Crystal record: Ca2VRh3 (R-3m)

Ca2VRh3 was modelled from Ca2MnRh3 (R-3m; itself a constructed crystal) by replacing Mn by V.

How was it computed?
VASP relaxed the cell in PBEsol, with PBE PAW potentials (Ca_sv, V_sv, Rh_pv), a 500 eV cutoff, Gaussian smearing of 0.1 eV. A copy was also relaxed with the machine-learned potential SevenNet-0.

Computing times, on virtual CPUs of a shared Intel Xeon server
Method | k-points | One run
PBEsol (VASP) | 7×7×7 | not given
r2SCAN (VASP) | 7×7×7 | not given
SevenNet-0 | n/a | under 1 s on 1 CPU
PBEsol+DMFT (w2dynamics) | 10×10×10 | 11 min on 8 CPUs
One run is the wall time to compute the 12-atom cell from scratch, at fixed geometry with those k-points, plus any analysis of its bands, orbitals and charges, which differs between methods. DMFT's k-points and times are for primitive cells, which can have fewer atoms, and one run covers its bands and all the iterations of its loop.

The density of states is a broadened average over interpolated bands, and can be 20% or more from the value at the Fermi level itself.

Where are the atoms?
The crystal is trigonal (R-3m). Its 12-atom cell in extended XYZ format, in Å:
12
Lattice="2.7724 -4.8019 0 -2.7724 -4.8019 0 -2.7724 1.6006 -7.7364" pbc="T T T"
Ca 0 -3.201 -3.388
Ca 0 -3.201 -0.481
Ca -2.772 -4.802 -7.256
Ca -2.772 -4.802 -4.349
V 0 0 0
V -2.772 -1.601 -3.868
Rh -2.772 0 -5.802
Rh -4.159 -2.401 -5.802
Rh -1.386 -2.401 -5.802
Rh -2.772 -3.201 -1.934
Rh -1.386 -0.8 -1.934
Rh -1.386 -5.602 -1.934

What does the calculation predict?
Property | Method and value
Formation energy (eV/atom) | PBEsol gives −0.353, SevenNet-0 gives −0.399
Volume per atom (Å³) | PBEsol gives 17.17, SevenNet-0 gives 18.24
Bulk modulus (GPa) | SevenNet-0 gives 113
Density of states within 0.4 eV of E_F (states/eV per atom) | PBEsol gives 0.75

It has no band gap in PBEsol, and the states at the Fermi level are mainly V d and Rh d. Dynamical mean-field theory (PBEsol+DMFT in w2dynamics; U = 4.5 eV and J = 0.67 eV on Rh d; U = 4.9 eV and J = 0.64 eV on V d) describes the paramagnet at 600 K. Such results depend on U and J. The paramagnet is a Fermi liquid. It has a mass enhancement of 1.4 and no large unscreened d moment.

What is known of its stability?
At 0 K, SevenNet-0 finds it unstable, with imaginary vibration at the zone centre (down to 31i cm⁻¹).